Relaxed crystal structures

MgCoRhO4 (Imma), relaxed in r2SCAN:
{"group": "Imma", "cell": {"a": 5.781, "b": 5.96, "c": 8.357}, "sites": [["Rh", "4a", 0, 0, 0], ["Co", "4d", 0.25, 0.25, 0.75], ["Mg", "4e", 0, 0.25, 0.3744], ["O", "8h", 0, 0.9673, 0.2442], ["O", "8i", 0.2361, 0.25, 0.9784]]}
